Relaxed structures from a DFT study of interstitial H near the interface of Al2O3 on 4H-SiC(0001)

They can include metastable forms and reference structures, such as a clean host or a free molecule. Learned potentials proposed many of the starting structures, and made any amorphous part.

A periodic cell (Al50C75H5O81Si75, charge -1), relaxed in r2SCAN:
286
Lattice="11.0974 0 0 -0.4268 11.0892 0 0.2194 0.2714 24.2736" pbc="T T T"
C 8.168 0.778 0.122
C 10.322 3.059 0.212
C 7.309 3.73 0.207
C 4.274 4.418 0.175
C 6.476 6.637 0.222
C 0.43 8.185 0.215
C 5.577 9.61 0.18
C 0.049 0.071 0.292
C 5.168 1.496 0.314
C 3.42 7.497 0.27
C 8.672 8.894 0.257
C 2.577 10.46 0.278
C 2.206 2.316 0.376
C 1.287 5.215 0.379
C 9.453 5.958 0.425
Si 6.478 0.246 0.803
Si 8.601 2.502 0.784
Si 5.603 3.25 0.836
Si 4.732 6.169 0.759
Si 6.884 8.381 0.785
Si 0.452 1.82 0.882
Si 7.724 5.429 0.898
Si 1.698 6.995 0.866
Si 3.915 9.189 0.895
Si 0.866 9.877 0.882
Si 8.991 10.664 0.851
Si 3.484 1.053 0.978
Si 2.632 4.033 1.003
Si 10.699 4.717 1.045
Si 9.907 7.677 0.988
C 6.466 0.275 2.724
C 8.599 2.5 2.722
C 5.601 3.246 2.746
C 4.732 6.203 2.702
C 6.904 8.416 2.709
C 3.47 1.036 2.824
C 0.49 1.781 2.778
C 2.617 4.001 2.849
C 7.73 5.449 2.785
C 1.749 6.944 2.774
C 9.879 7.683 2.841
C 3.887 9.182 2.772
C 0.912 9.903 2.775
C 9.021 10.646 2.752
C 10.716 4.717 2.878
Si 1.755 0.536 3.419
Si 9.868 1.28 3.393
Si 6.892 2.006 3.364
Si 3.913 2.765 3.435
Si 8.996 4.211 3.43
Si 6.017 4.973 3.385
Si 3.046 5.736 3.416
Si 8.158 7.181 3.404
Si 5.184 7.925 3.354
Si 2.185 8.668 3.409
Si 10.297 9.418 3.416
Si 7.315 10.139 3.374
Si 4.341 10.888 3.411
Si 0.91 3.488 3.461
Si 0.059 6.453 3.459
C 1.764 0.531 5.308
C 9.876 1.277 5.295
C 6.888 2.005 5.274
C 3.908 2.752 5.318
C 0.917 3.484 5.336
C 9.013 4.22 5.317
C 6.024 4.971 5.284
C 3.048 5.716 5.309
C 0.062 6.445 5.334
C 8.162 7.185 5.295
C 5.18 7.923 5.264
C 2.191 8.661 5.302
C 10.303 9.414 5.302
C 7.314 10.137 5.275
C 4.329 10.882 5.298
Si 6.464 0.279 5.913
Si 3.475 1.023 5.934
Si 0.487 1.759 5.945
Si 8.588 2.497 5.929
Si 5.619 3.244 5.924
Si 2.627 3.985 5.944
Si 7.734 5.461 5.923
Si 4.757 6.204 5.925
Si 1.769 6.938 5.948
Si 9.871 7.685 5.928
Si 6.883 8.416 5.915
Si 3.902 9.152 5.92
Si 0.914 9.892 5.933
Si 9.017 10.639 5.919
Si 10.727 4.716 5.951
C 6.455 0.271 7.795
C 3.476 1.021 7.817
C 0.497 1.755 7.829
C 8.588 2.494 7.816
C 5.626 3.245 7.809
C 2.632 3.976 7.827
C 10.734 4.712 7.832
C 7.749 5.464 7.801
C 4.761 6.199 7.811
C 1.77 6.925 7.829
C 9.876 7.684 7.802
C 6.882 8.411 7.798
C 3.897 9.148 7.81
C 0.919 9.88 7.814
C 9.018 10.636 7.801
Si 8.148 0.764 8.439
Si 5.191 1.514 8.438
Si 9.454 5.964 8.445
Si 8.587 8.908 8.437
Si 10.736 11.11 8.44
Si 2.21 2.254 8.473
Si 10.299 2.978 8.451
Si 7.33 3.754 8.457
Si 4.341 4.471 8.45
Si 1.353 5.197 8.472
Si 6.472 6.685 8.454
Si 3.477 7.423 8.456
Si 0.486 8.153 8.457
Si 5.604 9.634 8.454
Si 2.621 10.386 8.457
C 8.123 0.754 10.325
C 5.196 1.524 10.307
C 10.291 2.966 10.337
C 4.349 4.462 10.339
C 9.477 5.979 10.312
C 6.484 6.676 10.335
C 3.467 7.408 10.349
C 0.494 8.138 10.349
C 8.581 8.913 10.31
C 5.588 9.615 10.348
C 10.738 11.094 10.319
C 2.222 2.256 10.391
C 7.348 3.774 10.365
C 1.363 5.175 10.374
C 2.619 10.39 10.354
Si 0.494 1.734 10.924
Si 8.566 2.472 10.901
Si 5.647 3.244 10.924
Si 10.723 4.716 10.941
Si 4.782 6.192 10.949
Si 9.001 10.635 10.898
Si 6.408 0.247 10.994
Si 3.514 1.027 10.988
Si 2.664 3.977 11.013
Si 7.808 5.52 11.031
Si 1.765 6.894 10.98
Si 9.866 7.702 10.965
Si 6.879 8.397 10.992
Si 3.88 9.125 10.957
Si 0.915 9.859 10.961
H 0.508 1.668 12.4
H 4.762 6.183 12.437
O 10.669 4.733 12.527
O 9.056 10.721 12.525
O 6.16 0.19 12.602
O 3.664 1.044 12.64
O 8.455 2.376 12.55
O 5.691 3.227 12.577
O 1.84 6.864 12.641
O 9.741 7.889 12.616
O 6.902 8.262 12.59
O 3.726 9.181 12.614
O 0.874 9.666 12.604
O 2.858 4.03 12.69
O 8.038 5.71 12.657
Al 4.197 10.766 13.439
Al 8.096 7.414 13.57
Al 9.569 1.077 13.731
Al 9.495 4.268 13.725
Al 2.014 8.485 13.689
Al 10.1 9.43 13.678
Al 7.099 2.523 13.822
Al 4.26 3.026 13.757
Al 2.575 5.435 13.971
O 10.341 2.68 14.101
O 10.365 11.069 14.433
O 7.921 3.903 14.599
O 8.669 8.883 14.615
O 2.68 10.103 14.615
O 8.027 1.081 14.65
O 5.643 2.351 14.78
O 4.044 4.591 14.768
O 2.833 7.117 14.754
O 0.454 8.832 14.814
H 3.508 1.944 14.851
Al 0.949 10.889 14.949
O 1.305 4.538 15.033
O 9.856 5.412 15.064
Al 0.614 2.823 15.162
O 7.566 6.84 15.248
O 5.034 10.714 15.162
O 1.629 1.48 15.293
Al 7.075 0.228 15.81
Al 7.957 5.205 15.795
Al 4.689 1.505 16.044
Al 0.194 5.529 16.049
Al 3.761 9.76 16.12
Al 8.093 8.418 16.223
Al 4.517 4.505 16.458
Al 2.857 7.246 16.509
O 10.749 2.502 16.688
O 1 6.944 16.68
Al 0.33 8.63 16.669
O 0.447 10.564 16.709
O 6.317 4.482 16.8
O 4.538 8.117 16.8
O 2.309 8.951 16.923
O 7.318 10.06 16.87
O 6.333 1.382 16.988
O 4.138 2.888 17.145
O 3.375 11.275 17.06
O 9.644 8.415 17.197
O 8.957 5.179 17.332
O 3.301 5.63 17.309
Al 0.169 0.986 17.431
Al 6.775 2.963 17.716
O 0.384 4.737 17.694
O 7.259 7.495 17.72
Al 9.985 3.674 17.847
Al 1.847 10.504 17.901
O 8.457 2.739 18.166
Al 5.605 7.846 18.202
O 1.738 1.176 18.355
Al 1.934 5.186 18.441
Al 8.669 6.598 18.357
O 10.033 0.23 18.517
Al 3.287 2.088 18.462
O 0.552 9.059 18.668
Al 7.101 10.385 18.668
O 5.52 9.541 18.893
Al 9.882 9.122 19.024
O 2.418 3.555 19.178
O 10.559 2.737 19.328
Al 9.124 1.543 19.415
O 6.115 3.504 19.385
O 2.634 10.079 19.406
O 4.566 1.22 19.496
O 5.354 6.503 19.51
O 9.82 7.304 19.483
O 7.345 0.857 19.594
O 8.158 9.352 19.61
O 8.135 5.572 19.746
O 1.712 6.455 19.711
Al 4.274 10.514 19.678
Al 1.772 8.431 19.844
Al 6.479 5.157 19.922
Al 1.033 2.83 20.054
Al 5.9 2.073 20.452
O 3.399 8.178 20.578
Al 9.422 6.299 20.933
O 10.193 9.739 20.938
O 1.508 1.371 21.035
Al 4.419 6.918 21.047
O 9.603 1.184 21.221
O 0.736 4.165 21.189
Al 1.511 5.811 21.435
Al 8.509 9.205 21.406
O 4.51 10.353 21.446
Al 11.141 0.295 21.489
O 1.359 9.058 21.54
O 4.425 2.568 21.629
O 3.433 5.494 21.612
O 8.277 7.416 21.728
O 7.191 2.356 21.806
O 6.461 5.168 21.774
O 11.016 6.828 21.76
O 5.721 7.894 21.86
O 9.26 4.685 22.005
Al 3.02 9.35 22.033
O 7.267 10.368 21.985
Al 2.979 1.452 22.105
Al 8.244 0.957 22.378
Al 7.659 3.968 22.508
Al -0.006 8.505 22.545
Al 5.747 9.611 22.483
Al 3.931 4.07 22.613
Al 6.876 6.795 22.566
Al 10.863 4.177 22.708
O 2.741 10.968 23.03
O 0.392 0.35 23.143
O 3.51 8.051 23.117
O 9.377 9.151 23.117
O 2.594 2.815 23.178
O 1.239 5.244 23.226
H 5.36 1.76 23.494
H 9.728 6.271 23.612

A periodic cell (Al50C75H5O81Si75, charge +1), relaxed in HSE06:
286
Lattice="11.0974 0 0 -0.4268 11.0892 0 0.2194 0.2714 24.2736" pbc="T T T"
C 8.166 0.784 0.127
C 10.314 3.066 0.222
C 7.303 3.733 0.217
C 4.271 4.425 0.182
C 6.473 6.643 0.231
C 0.427 8.193 0.214
C 5.575 9.615 0.186
C 0.045 0.076 0.292
C 5.163 1.504 0.321
C 3.417 7.5 0.273
C 8.671 8.899 0.251
C 2.576 10.464 0.28
C 2.205 2.323 0.374
C 1.278 5.217 0.361
C 9.449 5.964 0.429
Si 6.474 0.252 0.81
Si 8.596 2.507 0.796
Si 5.596 3.256 0.849
Si 4.727 6.178 0.772
Si 6.884 8.388 0.795
Si 0.449 1.826 0.885
Si 7.72 5.436 0.908
Si 1.693 6.997 0.867
Si 3.91 9.194 0.905
Si 0.863 9.885 0.891
Si 8.99 10.667 0.86
Si 3.48 1.058 0.99
Si 2.624 4.041 1.004
Si 9.903 7.685 0.992
Si 10.695 4.725 1.052
C 6.46 0.283 2.728
C 8.592 2.508 2.727
C 4.727 6.212 2.708
C 6.899 8.426 2.714
C 3.464 1.045 2.832
C 0.483 1.79 2.779
C 5.594 3.256 2.753
C 7.724 5.458 2.792
C 1.742 6.952 2.774
C 9.873 7.693 2.845
C 3.881 9.191 2.778
C 0.906 9.911 2.78
C 9.014 10.653 2.757
C 2.609 4.012 2.85
C 10.711 4.727 2.884
Si 1.748 0.544 3.419
Si 9.862 1.289 3.392
Si 6.885 2.015 3.364
Si 3.905 2.776 3.435
Si 8.989 4.221 3.43
Si 6.01 4.983 3.387
Si 3.039 5.746 3.416
Si 8.152 7.191 3.406
Si 5.178 7.935 3.357
Si 2.179 8.677 3.41
Si 10.291 9.428 3.418
Si 7.308 10.149 3.377
Si 4.336 10.897 3.413
Si 0.902 3.497 3.46
Si 0.053 6.464 3.459
C 1.755 0.543 5.309
C 9.867 1.288 5.293
C 6.878 2.017 5.273
C 3.897 2.766 5.318
C 0.907 3.496 5.336
C 9.004 4.232 5.316
C 6.016 4.985 5.286
C 3.04 5.731 5.31
C 0.054 6.459 5.336
C 8.154 7.2 5.298
C 5.173 7.937 5.268
C 2.184 8.674 5.305
C 10.295 9.426 5.306
C 7.305 10.15 5.279
C 4.321 10.894 5.301
Si 6.454 0.292 5.909
Si 3.465 1.037 5.923
Si 0.477 1.771 5.935
Si 8.578 2.508 5.918
Si 5.61 3.257 5.913
Si 2.617 4 5.934
Si 10.716 4.73 5.941
Si 7.726 5.476 5.915
Si 4.748 6.22 5.918
Si 1.76 6.953 5.943
Si 9.863 7.699 5.924
Si 6.874 8.43 5.913
Si 3.895 9.167 5.918
Si 0.906 9.905 5.929
Si 9.008 10.652 5.914
C 6.443 0.288 7.799
C 3.464 1.038 7.812
C 0.483 1.769 7.823
C 8.576 2.508 7.807
C 5.615 3.26 7.804
C 2.619 3.995 7.822
C 10.721 4.728 7.826
C 7.74 5.482 7.797
C 4.751 6.219 7.811
C 1.76 6.944 7.831
C 9.867 7.701 7.804
C 6.871 8.429 7.804
C 3.889 9.168 7.817
C 0.91 9.897 7.817
C 9.007 10.651 7.802
Si 8.138 0.78 8.427
Si 5.175 1.532 8.421
Si 2.195 2.271 8.447
Si 10.285 2.995 8.429
Si 7.323 3.771 8.432
Si 4.331 4.491 8.426
Si 9.444 5.981 8.436
Si 6.464 6.7 8.445
Si 3.466 7.443 8.447
Si 8.577 8.922 8.43
Si 2.611 10.407 8.449
Si 10.724 11.124 8.429
Si 1.335 5.217 8.455
Si 0.475 8.172 8.451
Si 5.596 9.654 8.454
C 8.11 0.772 10.323
C 5.172 1.549 10.305
C 10.271 2.981 10.314
C 7.341 3.793 10.34
C 4.339 4.484 10.323
C 9.466 5.997 10.312
C 6.475 6.69 10.335
C 3.457 7.435 10.348
C 8.57 8.927 10.311
C 10.725 11.11 10.316
C 2.199 2.28 10.37
C 1.339 5.198 10.367
C 0.484 8.161 10.355
C 5.583 9.643 10.366
C 2.609 10.421 10.359
Si 0.469 1.757 10.888
Si 8.553 2.49 10.875
Si 5.647 3.269 10.868
Si 2.644 4.004 10.942
Si 10.698 4.721 10.932
Si 4.771 6.215 10.929
Si 3.872 9.156 10.946
Si 8.989 10.647 10.881
Si 6.396 0.285 10.974
Si 3.482 1.062 10.969
Si 7.8 5.528 11.016
Si 1.755 6.915 10.957
Si 9.855 7.719 10.959
Si 6.874 8.407 10.988
Si 0.905 9.882 10.954
H 0.481 1.701 12.367
H 4.739 6.185 12.422
O 8.415 2.416 12.537
O 10.609 4.67 12.519
O 9.042 10.723 12.52
O 6.138 0.335 12.603
O 5.709 3.263 12.551
O 2.85 4.063 12.644
O 1.84 6.875 12.631
O 9.73 7.899 12.619
O 6.899 8.246 12.586
O 3.727 9.237 12.61
O 0.888 9.7 12.61
O 3.581 1.133 12.664
O 8.038 5.661 12.66
Al 4.214 10.823 13.45
Al 4.243 3.231 13.558
Al 9.334 4.175 13.623
Al 8.092 7.401 13.558
Al 2.056 8.517 13.638
Al 9.514 1.062 13.706
Al 10.051 9.45 13.665
H 2.324 1.514 13.81
Al 6.943 2.388 13.752
Al 2.532 5.502 13.916
O 10.27 2.639 14.09
O 10.359 11.109 14.428
O 7.935 1.04 14.589
O 5.156 2.117 14.636
O 7.75 3.793 14.584
O 8.64 8.89 14.615
O 2.704 10.139 14.597
O 1.869 1.545 14.685
O 3.992 4.571 14.746
O 2.849 7.144 14.725
O 0.457 8.897 14.813
O 1.286 4.531 14.946
Al 0.928 10.777 14.89
Al 0.612 2.828 15.008
O 9.791 5.224 15.051
O 7.623 6.796 15.237
O 5.097 10.6 15.156
Al 7.966 5.133 15.746
Al 6.693 11.207 15.791
Al 0.155 5.487 15.986
Al 3.793 9.669 16.079
Al 4.787 1.4 16.212
Al 8.12 8.373 16.229
Al 4.47 4.445 16.448
Al 2.833 7.207 16.486
O 10.99 2.409 16.6
O 0.965 6.913 16.588
Al 0.346 8.617 16.67
O 0.549 10.734 16.663
O 6.257 4.395 16.781
O 4.513 8.058 16.818
O 6.425 1.42 16.891
O 2.285 8.924 16.856
O 7.341 10.016 16.893
O 3.439 11.189 17.008
O 4.039 2.799 17.089
O 9.675 8.447 17.163
O 8.925 5.091 17.321
O 3.259 5.577 17.272
Al 0.217 1.012 17.641
O 0.381 4.712 17.637
Al 6.87 2.966 17.729
O 7.267 7.448 17.705
Al 10.062 3.592 17.752
Al 1.907 10.487 17.862
O 8.558 2.66 18.116
Al 5.609 7.802 18.212
O 1.856 1.134 18.397
Al 1.907 5.174 18.437
Al 8.64 6.506 18.365
O 9.632 11.213 18.544
Al 3.31 2.124 18.559
O 0.562 9.061 18.619
Al 7.116 10.318 18.688
O 5.529 9.501 18.888
Al 9.88 9.095 19.009
O 10.706 2.545 19.161
O 2.412 3.565 19.205
O 2.681 10.013 19.345
Al 9.143 1.452 19.409
O 6.156 3.476 19.369
O 9.813 7.255 19.436
O 7.377 0.823 19.534
O 4.614 1.196 19.471
O 5.344 6.478 19.52
O 8.163 9.294 19.619
O 1.695 6.442 19.688
Al 4.294 10.473 19.692
O 8.123 5.527 19.757
Al 1.77 8.433 19.845
Al 6.466 5.14 19.955
Al 1.047 2.822 20.11
Al 5.902 2.07 20.474
O 3.373 8.149 20.608
Al 9.421 6.295 20.932
O 10.188 9.719 20.939
O 1.521 1.361 21.06
Al 4.411 6.907 21.079
O 9.618 1.186 21.201
O 0.668 4.167 21.173
Al 1.496 5.806 21.431
Al 8.508 9.188 21.421
Al 11.147 0.268 21.505
O 1.353 9.095 21.526
O 4.499 10.336 21.45
O 4.412 2.556 21.611
O 3.414 5.474 21.608
O 11.02 6.841 21.737
O 8.272 7.4 21.719
O 7.2 2.344 21.791
O 6.443 5.154 21.786
O 5.723 7.886 21.861
O 9.244 4.692 22.008
O 7.264 10.37 21.969
Al 2.984 1.438 22.147
Al 3.013 9.332 22.058
Al 8.257 0.951 22.388
Al 7.653 3.963 22.526
Al -0.008 8.513 22.549
Al 5.748 9.604 22.496
Al 3.932 4.068 22.628
Al 6.877 6.79 22.579
Al 10.835 4.2 22.733
O 3.518 8.04 23.132
O 9.361 9.139 23.125
O 2.747 10.956 23.054
O 0.368 0.335 23.153
O 2.606 2.812 23.193
O 1.222 5.246 23.22
H 5.358 1.77 23.501
H 9.718 6.281 23.615

A periodic cell (Al50C75H5O81Si75, charge -1), relaxed in HSE06:
286
Lattice="11.0974 0 0 -0.4268 11.0892 0 0.2194 0.2714 24.2736" pbc="T T T"
C 8.169 0.79 0.124
C 10.311 3.076 0.235
C 7.298 3.736 0.229
C 4.267 4.432 0.19
C 6.474 6.648 0.225
C 3.418 7.519 0.24
C 0.416 8.197 0.222
C 5.575 9.623 0.159
C 2.575 10.474 0.242
C 0.042 0.086 0.292
C 5.162 1.511 0.324
C 8.665 8.903 0.26
C 2.202 2.329 0.372
C 1.278 5.227 0.373
C 9.445 5.969 0.44
Si 6.473 0.255 0.8
Si 8.593 2.511 0.802
Si 4.724 6.19 0.76
Si 6.877 8.397 0.785
Si 0.447 1.833 0.89
Si 5.592 3.262 0.856
Si 7.715 5.441 0.911
Si 1.695 7.011 0.856
Si 3.908 9.207 0.879
Si 0.864 9.892 0.874
Si 8.988 10.673 0.862
Si 3.474 1.061 0.979
Si 2.622 4.046 1.009
Si 9.898 7.691 1.001
Si 10.694 4.733 1.064
C 6.458 0.287 2.725
C 8.587 2.512 2.734
C 4.722 6.219 2.704
C 6.893 8.432 2.712
C 3.459 1.047 2.827
C 0.479 1.796 2.785
C 5.589 3.26 2.759
C 7.718 5.463 2.797
C 1.742 6.959 2.77
C 3.878 9.198 2.764
C 0.904 9.918 2.772
C 9.01 10.66 2.761
C 2.604 4.015 2.855
C 10.706 4.733 2.894
C 9.868 7.698 2.853
Si 1.744 0.548 3.422
Si 9.857 1.294 3.402
Si 6.879 2.018 3.371
Si 3.899 2.778 3.439
Si 8.983 4.226 3.44
Si 6.003 4.989 3.392
Si 3.035 5.752 3.417
Si 8.145 7.197 3.412
Si 5.172 7.942 3.355
Si 2.177 8.684 3.406
Si 10.289 9.434 3.421
Si 7.303 10.153 3.381
Si 4.332 10.9 3.411
Si 0.898 3.502 3.469
Si 0.051 6.471 3.464
C 1.748 0.546 5.311
C 9.859 1.293 5.303
C 6.871 2.02 5.279
C 3.889 2.767 5.321
C 0.9 3.5 5.343
C 8.995 4.236 5.325
C 6.007 4.987 5.29
C 3.034 5.733 5.311
C 0.048 6.464 5.339
C 8.146 7.202 5.303
C 5.167 7.94 5.268
C 2.179 8.678 5.301
C 10.289 9.432 5.309
C 7.3 10.153 5.283
C 4.317 10.898 5.301
Si 6.45 0.296 5.922
Si 3.459 1.038 5.934
Si 0.47 1.774 5.948
Si 8.567 2.513 5.938
Si 5.6 3.26 5.926
Si 2.61 4.002 5.946
Si 7.716 5.478 5.93
Si 4.741 6.222 5.928
Si 1.756 6.956 5.948
Si 9.855 7.703 5.933
Si 6.868 8.433 5.923
Si 3.89 9.17 5.923
Si 0.9 9.908 5.936
Si 9.002 10.657 5.928
Si 10.709 4.734 5.952
C 6.441 0.291 7.808
C 3.458 1.036 7.816
C 0.474 1.77 7.831
C 8.56 2.513 7.825
C 5.6 3.261 7.809
C 2.609 3.996 7.829
C 10.709 4.73 7.831
C 7.726 5.481 7.808
C 4.743 6.218 7.816
C 1.754 6.943 7.828
C 9.856 7.703 7.809
C 6.867 8.432 7.811
C 3.884 9.168 7.816
C 0.902 9.897 7.818
C 9 10.657 7.813
Si 5.17 1.532 8.439
Si 10.271 2.997 8.448
Si 4.32 4.489 8.45
Si 9.43 5.982 8.45
Si 10.718 11.125 8.448
Si 8.134 0.785 8.461
Si 2.188 2.269 8.464
Si 7.296 3.774 8.467
Si 1.322 5.218 8.469
Si 6.454 6.705 8.463
Si 3.459 7.443 8.458
Si 0.468 8.169 8.455
Si 8.572 8.932 8.452
Si 5.591 9.656 8.465
Si 2.604 10.402 8.459
C 5.168 1.538 10.308
C 10.253 2.981 10.322
C 4.317 4.483 10.337
C 9.446 5.998 10.317
C 6.462 6.7 10.348
C 3.451 7.433 10.349
C 0.477 8.149 10.343
C 8.571 8.943 10.331
C 10.727 11.108 10.328
C 8.112 0.778 10.363
C 2.195 2.271 10.376
C 7.293 3.799 10.37
C 1.318 5.199 10.369
C 5.582 9.643 10.363
C 2.602 10.405 10.358
Si 0.461 1.76 10.911
Si 8.525 2.515 10.919
Si 10.678 4.72 10.947
Si 4.756 6.21 10.947
Si 9.002 10.662 10.944
Si 6.393 0.28 10.998
Si 3.485 1.04 10.973
Si 5.593 3.256 10.963
Si 2.62 4.003 10.967
Si 7.778 5.533 11.039
Si 1.751 6.912 10.977
Si 9.852 7.719 10.967
Si 6.873 8.417 11.004
Si 3.875 9.152 10.962
Si 0.901 9.861 10.961
H 0.47 1.722 12.381
H 4.73 6.192 12.436
O 10.554 4.654 12.526
O 6.166 0.285 12.621
O 3.628 1.067 12.643
O 8.359 2.526 12.563
O 5.538 3.169 12.612
O 2.759 4.046 12.633
O 1.852 6.869 12.636
O 9.755 7.899 12.615
O 6.928 8.281 12.601
O 3.77 9.229 12.607
O 0.878 9.63 12.598
O 9.125 10.762 12.578
O 8.017 5.688 12.671
Al 4.245 10.78 13.49
Al 9.259 4.138 13.62
Al 8.158 7.469 13.565
Al 3.809 2.798 13.69
Al 1.992 8.474 13.72
Al 10.278 9.451 13.723
Al 9.615 1.021 13.823
Al 6.831 2.412 13.789
Al 2.562 5.446 13.93
O 10.243 2.652 14.131
O 10.658 11.171 14.409
O 2.027 2 14.462
O 7.972 1.034 14.608
O 7.688 3.81 14.612
O 8.752 8.957 14.617
O 2.712 10.08 14.608
O 5.152 1.987 14.68
O 2.888 7.089 14.745
O 3.877 4.385 14.772
O 0.452 8.613 14.786
Al 1.745 0.24 14.924
Al 0.65 2.95 14.942
O 1.218 4.666 14.923
O 9.737 5.236 15.046
O 7.653 6.868 15.24
O 5.11 10.509 15.194
Al 7.933 5.168 15.741
Al 6.68 11.22 15.798
H 3.172 0.896 15.88
Al 0.106 5.561 15.973
Al 8.183 8.42 16.215
Al 3.867 9.588 16.163
Al 4.685 1.275 16.281
Al 4.453 4.373 16.431
Al 2.862 7.146 16.502
O 11.047 2.403 16.575
Al 0.419 8.634 16.597
O 0.699 10.736 16.613
O 1.004 6.89 16.704
O 6.246 4.418 16.781
O 4.555 7.962 16.845
O 6.395 1.385 16.901
O 2.336 8.879 16.891
O 7.368 10.024 16.897
O 9.736 8.492 17.145
O 4.139 2.781 17.215
O 8.897 5.082 17.318
O 3.26 5.526 17.287
O 3.803 10.86 17.48
Al 0.308 0.984 17.564
O 0.329 4.713 17.607
Al 6.841 2.943 17.679
Al 10.052 3.562 17.697
O 7.324 7.458 17.724
Al 1.963 10.433 17.939
O 8.549 2.618 18.037
Al 5.656 7.754 18.225
O 1.921 1.128 18.379
Al 1.847 5.203 18.389
Al 8.661 6.483 18.367
O 9.731 11.227 18.522
Al 3.308 2.187 18.628
O 0.597 9.069 18.614
Al 7.116 10.287 18.691
Al 9.918 9.095 18.948
O 5.587 9.415 18.95
O 10.662 2.598 19.177
O 2.355 3.601 19.218
Al 9.167 1.442 19.352
O 6.211 3.452 19.375
O 9.829 7.259 19.427
O 7.401 0.803 19.526
O 5.386 6.426 19.52
O 2.591 10.052 19.541
Al 4.265 10.514 19.468
O 4.583 1.256 19.554
O 8.239 9.337 19.615
O 1.647 6.425 19.697
O 8.16 5.513 19.774
Al 1.757 8.387 19.854
Al 6.505 5.104 19.951
Al 1.002 2.854 20.114
Al 5.923 2.059 20.478
O 3.394 8.086 20.533
Al 9.427 6.296 20.927
Al 4.437 6.877 21.046
O 10.244 9.711 20.994
O 1.515 1.392 21.054
O 9.624 1.174 21.18
O 0.65 4.176 21.205
O 4.529 10.328 21.345
Al 1.49 5.807 21.433
Al 8.542 9.199 21.41
Al 11.157 0.287 21.499
O 4.437 2.595 21.642
O 3.412 5.477 21.618
O 1.386 8.96 21.563
O 8.281 7.412 21.709
O 7.207 2.334 21.807
O 6.458 5.147 21.789
O 10.992 6.811 21.766
O 5.73 7.869 21.844
Al 3.062 9.341 21.934
O 9.23 4.692 22.037
O 7.285 10.361 21.967
Al 3.01 1.449 22.11
Al 8.271 0.942 22.371
Al 5.737 9.61 22.434
Al 7.65 3.955 22.537
Al -0.014 8.504 22.547
Al 3.929 4.076 22.636
Al 6.888 6.793 22.567
Al 10.824 4.223 22.75
O 2.77 10.963 23.014
O 3.551 8.093 23.105
O 9.358 9.134 23.141
O 0.363 0.365 23.155
O 2.608 2.806 23.194
O 1.227 5.249 23.236
H 5.357 1.784 23.505
H 9.718 6.289 23.626
